Relaxed structures: Pmn21 Cu3PSe4(010) on Fd-3m Si(111)

1 cell of Cu3PSe4(010) on 4 of Si(111), with [001] along [1-21]; the film is strained by +4.6% and +0.6% in the plane and −1.8% along its normal. The learned potential PET-MAD placed the film on the substrate, for up to three pairs of terminations. DFT then relaxed up to 6 Å on each side of the interface, with the rest of the substrate held and the rest of the film rigid, and the same atoms of each slab alone.

The interface (24 Cu, 4 H, 8 P, 32 Se and 64 Si atoms), relaxed in r2SCAN+rVV10:
132
Lattice="0 6.6516 0 -7.6806 0 0 0 0 64" pbc="T T F"
H -7.669 0.006 6.828
H -3.829 0.006 6.828
H -5.749 3.332 6.828
H -1.909 3.332 6.828
Si -7.672 0.004 8.322
Si -3.832 0.004 8.322
Si -5.752 3.33 8.322
Si -1.912 3.33 8.322
Si -5.753 1.111 9.078
Si -1.913 1.111 9.078
Si -7.673 4.437 9.078
Si -3.833 4.437 9.078
Si -5.751 1.112 11.427
Si -1.911 1.112 11.427
Si -7.671 4.438 11.427
Si -3.831 4.438 11.427
Si -7.671 2.22 12.206
Si -3.831 2.22 12.206
Si -5.751 5.546 12.206
Si -1.911 5.546 12.206
Si -3.84 2.217 14.553
Si 0 2.217 14.553
Si -5.76 5.543 14.553
Si -1.92 5.543 14.553
Si -3.84 0 15.337
Si 0 0 15.337
Si -5.76 3.326 15.337
Si -1.92 3.326 15.337
Si -3.84 0 17.689
Si 0 0 17.689
Si -5.76 3.326 17.689
Si -1.92 3.326 17.689
Si -5.76 1.109 18.473
Si -1.92 1.109 18.473
Si -3.84 4.434 18.473
Si 0 4.434 18.473
Si -5.76 1.109 20.824
Si -1.92 1.109 20.824
Si -3.84 4.434 20.824
Si 0 4.434 20.824
Si -3.84 2.217 21.608
Si 0 2.217 21.608
Si -5.76 5.543 21.608
Si -1.92 5.543 21.608
Si -3.84 2.217 23.96
Si 0 2.217 23.96
Si -5.76 5.543 23.96
Si -1.92 5.543 23.96
Si -3.84 0 24.744
Si 0 0 24.744
Si -5.76 3.326 24.744
Si -1.92 3.326 24.744
Si -5.766 3.322 27.076
Si -1.925 3.328 27.102
Si -3.848 6.635 27.102
Si -0.001 6.636 27.102
Si -5.765 1.12 27.865
Si -1.925 1.107 27.866
Si -7.668 4.413 27.895
Si -3.863 4.413 27.894
Si -5.769 1.12 30.216
Si -1.929 1.121 30.217
Si -7.625 4.502 30.257
Si -3.912 4.502 30.256
Si -1.929 5.53 30.947
Si -3.842 2.255 30.97
Si -0.016 2.255 30.97
Si -5.768 5.647 31.184
Cu -7.18 5.913 33.111
Cu -4.365 5.913 33.114
Se -1.932 5.161 33.185
Se -3.858 1.663 33.299
Se -0.006 1.662 33.299
P -1.934 2.537 34.474
Cu -5.773 2.337 34.578
Se -5.774 4.736 34.644
Se -1.94 1.225 36.359
Se -5.78 1.182 36.701
P -5.779 5.504 36.725
Cu -1.941 5.564 36.847
Cu -3.781 2.174 37.6
Cu -0.101 2.177 37.597
Se -7.664 4.612 37.725
Se -3.896 4.61 37.728
Se -3.801 1.319 39.862
Se -0.078 1.329 39.86
Cu -7.673 5.546 39.946
Cu -3.868 5.553 39.948
P -1.941 2.128 40.925
Se -1.94 4.448 40.856
Cu -5.781 2.145 41.055
Se -5.775 4.615 41.071
Se -1.931 1.288 43.022
Cu -1.937 5.473 43.037
Se -5.779 1.12 43.237
P -5.775 5.451 43.168
Cu -3.832 2.216 44.144
Cu -0.026 2.225 44.145
Se -7.637 4.644 44.231
Se -3.914 4.65 44.233
Se -3.801 1.319 46.384
Se -0.078 1.329 46.382
Cu -7.673 5.546 46.468
Cu -3.868 5.553 46.47
P -1.941 2.128 47.447
Se -1.94 4.448 47.378
Cu -5.781 2.145 47.577
Se -5.775 4.615 47.593
Se -1.931 1.288 49.543
Cu -1.937 5.473 49.559
P -5.775 5.451 49.69
Se -5.779 1.12 49.759
Cu -3.832 2.216 50.666
Cu -0.026 2.225 50.667
Se -7.637 4.644 50.753
Se -3.914 4.65 50.755
Se -3.801 1.319 52.906
Se -0.078 1.329 52.904
Cu -7.678 5.566 52.977
Cu -3.888 5.564 52.977
Se -1.943 4.428 53.811
P -1.941 2.121 53.92
Se -5.784 4.637 54.086
Cu -5.785 2.172 54.312
Se -1.938 1.256 55.995
Cu -1.928 5.37 56.026
P -5.775 5.442 56.213
Cu -7.66 2.509 56.419
Cu -3.903 2.501 56.416
Se -5.782 1.101 56.519
Se -7.614 4.676 57.269
Se -3.934 4.671 57.259

The strained slab of Pmn21 Cu3PSe4(010) alone (24 Cu, 8 P and 32 Se atoms), relaxed in r2SCAN+rVV10:
64
Lattice="0 6.6516 0 -7.6806 0 0 0 0 38.4" pbc="T T F"
Se -3.804 1.32 7.25
Se -0.093 1.319 7.253
Se -1.951 4.395 7.991
Cu -3.823 5.794 8.063
Cu -0.079 5.792 8.065
P -1.949 2.069 8.297
Cu -5.787 2.055 8.472
Se -5.79 4.545 8.493
Cu -1.951 5.475 10.182
Se -1.951 1.279 10.427
P -5.79 5.427 10.575
Se -5.792 1.088 10.693
Cu -3.842 2.231 11.527
Cu -0.061 2.235 11.525
Se -3.879 4.64 11.579
Se -0.021 4.643 11.578
Se -3.813 1.278 13.755
Se -0.09 1.288 13.753
Cu -3.88 5.512 13.84
Cu -0.005 5.506 13.839
Se -1.952 4.407 14.749
P -1.953 2.087 14.818
Cu -5.794 2.105 14.948
Se -5.787 4.575 14.964
Se -1.943 1.248 16.914
Cu -1.949 5.433 16.93
Se -5.792 1.079 17.129
P -5.787 5.411 17.06
Cu -3.844 2.175 18.036
Cu -0.039 2.184 18.038
Se -7.649 4.603 18.124
Se -3.926 4.609 18.126
Se -3.813 1.278 20.276
Se -0.09 1.288 20.274
Cu -3.88 5.512 20.362
Cu -0.005 5.506 20.36
P -1.953 2.087 21.339
Se -1.952 4.407 21.27
Cu -5.794 2.105 21.469
Se -5.787 4.575 21.485
Se -1.943 1.248 23.436
Cu -1.949 5.433 23.451
P -5.787 5.411 23.582
Se -5.792 1.079 23.651
Cu -3.844 2.175 24.558
Cu -0.039 2.184 24.559
Se -7.649 4.603 24.645
Se -3.926 4.609 24.648
Se -3.813 1.278 26.798
Se -0.09 1.288 26.796
Cu -3.9 5.523 26.869
Cu -0.01 5.525 26.869
Se -1.955 4.387 27.703
P -1.953 2.081 27.812
Se -5.796 4.596 27.978
Cu -5.797 2.132 28.205
Se -1.95 1.215 29.888
Cu -1.94 5.329 29.918
P -5.787 5.401 30.106
Cu -7.672 2.469 30.311
Cu -3.915 2.46 30.308
Se -5.794 1.06 30.411
Se -7.626 4.636 31.161
Se -3.946 4.63 31.151
